Relaxed crystal structures

VCoSb (F-43m), relaxed in r2SCAN+rVV10:
{"group": "F-43m", "cell": {"a": 5.79}, "sites": [["V", "4a", 0, 0, 0], ["Sb", "4b", 0.5, 0.5, 0.5], ["Co", "4c", 0.25, 0.25, 0.25]]}

VCo (Pm-3m), relaxed in r2SCAN+rVV10:
{"group": "Pm-3m", "cell": {"a": 2.88}, "sites": [["V", "1a", 0, 0, 0], ["Co", "1b", 0.5, 0.5, 0.5]]}

V3FeCo4 (Im-3m), relaxed in r2SCAN+rVV10:
{"group": "Im-3m", "cell": {"a": 5.738}, "sites": [["Fe", "2a", 0, 0, 0], ["V", "6b", 0, 0.5, 0.5], ["Co", "8c", 0.25, 0.25, 0.25]]}

V2FeCo (Fm-3m), relaxed in r2SCAN+rVV10:
{"group": "Fm-3m", "cell": {"a": 5.749}, "sites": [["Fe", "4a", 0, 0, 0], ["Co", "4b", 0.5, 0.5, 0.5], ["V", "8c", 0.25, 0.25, 0.25]]}

VRh (Pm-3m), relaxed in r2SCAN+rVV10:
{"group": "Pm-3m", "cell": {"a": 3.022}, "sites": [["V", "1a", 0, 0, 0], ["Rh", "1b", 0.5, 0.5, 0.5]]}

V3MnCo4 (Im-3m), relaxed in r2SCAN+rVV10:
{"group": "Im-3m", "cell": {"a": 5.737}, "sites": [["Mn", "2a", 0, 0, 0], ["V", "6b", 0, 0.5, 0.5], ["Co", "8c", 0.25, 0.25, 0.25]]}

V2MnCo3 (P-3m1), relaxed in r2SCAN+rVV10:
{"group": "P-3m1", "cell": {"a": 4.053, "c": 4.969}, "sites": [["Mn", "1a", 0, 0, 0], ["Co", "1b", 0, 0, 0.5], ["V", "2d", "1/3", "2/3", 0.3266], ["Co", "2d", "1/3", "2/3", 0.8269]]}

V3Tc4Mn (Im-3m), relaxed in r2SCAN+rVV10:
{"group": "Im-3m", "cell": {"a": 5.994}, "sites": [["Mn", "2a", 0, 0, 0], ["V", "6b", 0, 0.5, 0.5], ["Tc", "8c", 0.25, 0.25, 0.25]]}

V3Tc3MnRu (R-3m), relaxed in r2SCAN+rVV10:
{"group": "R-3m", "cell": {"a": 8.481, "c": 5.161}, "sites": [["Mn", "3a", 0, 0, 0], ["Ru", "3b", 0, 0, 0.5], ["V", "9e", 0.5, 0, 0], ["Tc", "9d", 0.5, 0, 0.5]]}

V3Tc2MnRu2 (Fmmm), relaxed in r2SCAN+rVV10:
{"group": "Fmmm", "cell": {"a": 8.417, "b": 8.493, "c": 5.975}, "sites": [["Mn", "4a", 0, 0, 0], ["V", "4b", 0, 0, 0.5], ["V", "8e", 0.25, 0.25, 0], ["Tc", "8c", 0, 0.25, 0.25], ["Ru", "8d", 0.25, 0, 0.25]]}

V3Tc3MnRu (R-3m), relaxed in r2SCAN:
{"group": "R-3m", "cell": {"a": 8.504, "c": 5.174}, "sites": [["Mn", "3a", 0, 0, 0], ["Ru", "3b", 0, 0, 0.5], ["V", "9e", 0.5, 0, 0], ["Tc", "9d", 0.5, 0, 0.5]]}

V3Tc3MnRu (P4mm), relaxed in r2SCAN+rVV10:
{"group": "P4mm", "cell": {"a": 3.004, "c": 11.969}, "sites": [["Mn", "1a", 0, 0, 0], ["Ru", "1b", 0.5, 0.5, 0.1338], ["V", "1a", 0, 0, 0.2494], ["Tc", "1b", 0.5, 0.5, 0.3768], ["V", "1a", 0, 0, 0.501], ["Tc", "1b", 0.5, 0.5, 0.6268], ["V", "1a", 0, 0, 0.7524], ["Tc", "1b", 0.5, 0.5, 0.874]]}

V3Tc3MnRu (R3m), relaxed in r2SCAN+rVV10:
{"group": "R3m", "cell": {"a": 4.241, "c": 20.725}, "sites": [["Mn", "3a", 0, 0, 0], ["Tc", "3a", 0, 0, 0.1265], ["V", "3a", 0, 0, 0.2523], ["Ru", "3a", 0, 0, 0.3785], ["V", "3a", 0, 0, 0.5017], ["Tc", "3a", 0, 0, 0.6241], ["V", "3a", 0, 0, 0.7489], ["Tc", "3a", 0, 0, 0.8736]]}
